Relaxed structures: R-3m CdCN2(01-12) on R-3m KErTe2(10-11)

4 cells of CdCN2(01-12) on 2 of KErTe2(10-11), with [4-3-11] along [01-1-1]; the film is strained by +1.3% and −3.7% in the plane and +1.4% along its normal. The learned potential PET-MAD placed the film on the substrate, for up to three pairs of terminations. DFT then relaxed up to 6 Å on each side of the interface, with the rest of the substrate held and the rest of the film rigid, and the same atoms of each slab alone.

The interface (28 C, 28 Cd, 10 Er, 10 K, 56 N and 20 Te atoms), relaxed in r2SCAN+rVV10:
152
Lattice="-2.2142 8.2072 0 -8.857 0 0 0 0 51.84" pbc="T T F"
K -4.463 5.381 6.527
Te -2.221 7.787 7.312
Te -6.627 7.875 7.267
Er -6.663 1.118 8.588
Er -2.188 1.158 8.611
Te -8.844 3.174 9.394
Te -4.441 3.22 9.354
K -6.685 5.75 10.185
K -2.172 5.733 10.201
Te -6.636 0.025 11.354
Te -2.223 0.018 11.354
Er -8.857 2.013 12.255
Er -4.428 2.013 12.255
Te -6.643 3.891 13.253
Te -2.214 3.891 13.253
K -8.857 6.415 14.149
K -4.428 6.415 14.149
Te -8.857 0.732 15.045
Te -4.428 0.732 15.045
Er -6.643 2.61 16.043
Er -2.214 2.61 16.043
Te -8.857 4.488 17.041
Te -4.428 4.488 17.041
K -6.643 7.012 17.937
K -2.214 7.012 17.937
Te -6.643 1.33 18.833
Te -2.214 1.33 18.833
Er -8.855 3.187 19.84
Er -4.427 3.187 19.826
Te -2.217 5.148 20.737
Te -6.631 5.133 20.752
K -8.881 7.696 21.826
K -4.386 7.601 21.967
Te -4.395 1.995 22.635
Te -8.885 2.003 22.714
Er -6.676 3.968 23.469
Er -2.174 4.042 23.459
Te -8.825 5.699 24.619
Te -4.453 5.336 24.883
K -6.476 8.164 25.439
N -4.95 1.901 27.331
N -4.46 8.165 27.448
N -7.661 3.922 27.514
Cd -5.424 4.169 27.712
N -1.732 6.088 27.662
C -5.737 1.079 27.785
Cd -8.324 6.093 27.817
C -8.457 3.085 27.883
C -5.208 7.295 27.88
Cd -8.854 0.024 27.972
Cd -2.735 2.086 28.033
C -2.459 5.182 27.995
N -6.516 0.213 28.199
N -9.286 2.242 28.264
N -3.21 4.26 28.346
N -5.993 6.42 28.25
N -5.635 3.924 30.167
N -8.411 5.981 30.193
N -2.853 1.86 30.321
N -2.311 8.051 30.299
Cd -6.661 0.006 30.656
C -3.627 1.012 30.749
Cd -9.41 2.087 30.702
C -6.382 3.089 30.661
Cd -3.375 4.114 30.71
C -9.166 5.149 30.687
Cd -6.135 6.136 30.653
C -3.081 7.204 30.739
N -4.401 0.164 31.178
N -7.129 2.244 31.154
N -9.923 4.315 31.172
N -3.855 6.36 31.176
N -0.802 1.81 33.03
N -3.57 3.862 33.03
N -6.338 5.914 33.03
N -9.106 7.965 33.03
C -1.505 0.937 33.535
Cd -7.319 1.963 33.534
C -4.272 2.989 33.535
Cd -1.23 4.014 33.534
C -7.04 5.04 33.535
Cd -3.998 6.066 33.534
C -9.808 7.092 33.535
Cd -6.766 8.118 33.534
N -2.209 0.066 34.038
N -4.977 2.117 34.038
N -7.745 4.169 34.038
N -10.513 6.221 34.038
N -7.53 1.705 35.892
N -1.441 3.757 35.892
N -4.208 5.809 35.892
N -6.976 7.861 35.892
C -8.232 0.832 36.396
Cd -5.19 1.858 36.395
C -2.143 2.884 36.396
Cd -7.957 3.91 36.395
C -4.911 4.936 36.396
Cd -1.868 5.962 36.395
C -7.679 6.987 36.396
Cd -4.636 8.013 36.395
N -2.848 2.013 36.899
N -5.616 4.064 36.899
N -8.383 6.116 36.899
N -2.294 8.168 36.899
N -5.4 1.601 38.753
N -8.168 3.652 38.753
N -2.079 5.704 38.753
N -4.847 7.756 38.753
C -6.103 0.727 39.257
Cd -3.06 1.753 39.256
C -8.87 2.779 39.257
Cd -5.828 3.805 39.256
C -2.781 4.831 39.257
Cd -8.596 5.857 39.256
C -5.549 6.883 39.257
Cd -2.507 7.909 39.256
N -0.718 1.908 39.76
N -3.486 3.96 39.76
N -6.254 6.011 39.76
N -9.022 8.063 39.76
N -3.222 1.488 41.62
N -5.99 3.54 41.62
N -8.758 5.591 41.62
N -2.668 7.643 41.62
C -3.985 0.634 42.057
Cd -0.947 1.653 42.127
C -6.753 2.686 42.057
Cd -3.715 3.705 42.127
C -9.521 4.738 42.057
Cd -6.483 5.757 42.127
C -3.432 6.79 42.057
Cd -9.251 7.809 42.127
N -7.515 1.837 42.495
N -1.426 3.888 42.495
N -4.194 5.94 42.495
N -6.962 7.992 42.495
N -1.061 1.518 44.572
N -3.828 3.57 44.572
N -6.596 5.621 44.572
N -9.364 7.673 44.572
C -1.839 0.627 44.942
Cd -7.608 1.705 44.85
C -4.607 2.679 44.942
Cd -1.519 3.756 44.85
C -7.375 4.73 44.942
Cd -4.286 5.808 44.85
C -10.143 6.782 44.942
Cd -7.054 7.86 44.85
N -5.373 1.801 45.287
N -8.141 3.853 45.287
N -2.052 5.905 45.287
N -4.82 7.957 45.287

The strained slab of R-3m CdCN2(01-12) alone (28 C, 28 Cd and 56 N atoms), relaxed in r2SCAN+rVV10:
112
Lattice="-2.2142 8.2072 0 -8.857 0 0 0 0 32" pbc="T T F"
N -5 1.944 7.084
N -7.768 3.996 7.084
N -1.679 6.048 7.084
N -4.447 8.1 7.084
C -5.762 1.07 7.454
Cd -2.765 2.042 7.548
C -8.53 3.122 7.454
Cd -5.533 4.094 7.548
C -2.441 5.174 7.454
Cd -8.301 6.146 7.548
C -5.208 7.226 7.454
Cd -2.212 8.197 7.548
N -6.538 0.183 7.841
N -9.306 2.235 7.841
N -3.217 4.287 7.841
N -5.985 6.338 7.841
N -2.859 1.892 9.879
N -5.627 3.944 9.879
N -8.395 5.996 9.879
N -2.305 8.048 9.879
Cd -6.664 0.028 10.275
C -3.625 1.049 10.329
Cd -0.575 2.08 10.275
C -6.393 3.101 10.329
Cd -3.342 4.132 10.275
C -9.16 5.152 10.329
Cd -6.11 6.184 10.275
C -3.071 7.204 10.329
N -4.392 0.203 10.775
N -7.16 2.255 10.775
N -9.928 4.306 10.775
N -3.838 6.358 10.775
N -0.799 1.831 12.635
N -3.567 3.882 12.635
N -6.335 5.934 12.635
N -9.103 7.986 12.635
C -1.502 0.957 13.139
Cd -7.316 1.983 13.139
C -4.27 3.009 13.139
Cd -1.227 4.035 13.139
C -7.037 5.061 13.139
Cd -3.995 6.087 13.139
C -9.805 7.112 13.139
Cd -6.763 8.139 13.139
N -2.207 0.086 13.643
N -4.974 2.138 13.643
N -7.742 4.189 13.643
N -10.51 6.241 13.643
N -7.527 1.726 15.496
N -1.438 3.777 15.496
N -4.206 5.829 15.496
N -6.973 7.881 15.496
C -8.229 0.852 16
Cd -5.187 1.878 16
C -2.14 2.904 16
Cd -7.955 3.93 16
C -4.908 4.956 16
Cd -1.865 5.982 16
C -7.676 7.008 16
Cd -4.633 8.034 16
N -2.845 2.033 16.504
N -5.613 4.085 16.504
N -8.381 6.137 16.504
N -2.292 8.188 16.504
N -5.397 1.621 18.358
N -8.165 3.673 18.358
N -2.076 5.725 18.358
N -4.844 7.776 18.358
C -6.1 0.748 18.862
Cd -3.057 1.774 18.861
C -8.868 2.8 18.862
Cd -5.825 3.825 18.861
C -2.779 4.851 18.862
Cd -8.593 5.877 18.861
C -5.546 6.903 18.862
Cd -2.504 7.929 18.861
N -0.716 1.928 19.365
N -3.483 3.98 19.365
N -6.251 6.032 19.365
N -9.019 8.084 19.365
N -3.219 1.508 21.225
N -5.987 3.56 21.225
N -8.755 5.612 21.225
N -2.666 7.664 21.225
C -3.982 0.655 21.662
Cd -0.945 1.674 21.732
C -6.75 2.706 21.662
Cd -3.712 3.725 21.732
C -9.518 4.758 21.662
Cd -6.48 5.777 21.732
C -3.429 6.81 21.662
Cd -9.248 7.829 21.732
N -7.513 1.857 22.1
N -1.423 3.909 22.1
N -4.191 5.961 22.1
N -6.959 8.012 22.1
N -1.058 1.538 24.177
N -3.826 3.59 24.177
N -6.593 5.642 24.177
N -9.361 7.694 24.177
C -1.837 0.647 24.547
Cd -7.605 1.725 24.455
C -4.604 2.699 24.547
Cd -1.516 3.777 24.455
C -7.372 4.751 24.547
Cd -4.284 5.829 24.455
C -10.14 6.803 24.547
Cd -7.051 7.88 24.455
N -5.37 1.822 24.892
N -8.138 3.874 24.892
N -2.049 5.925 24.892
N -4.817 7.977 24.892
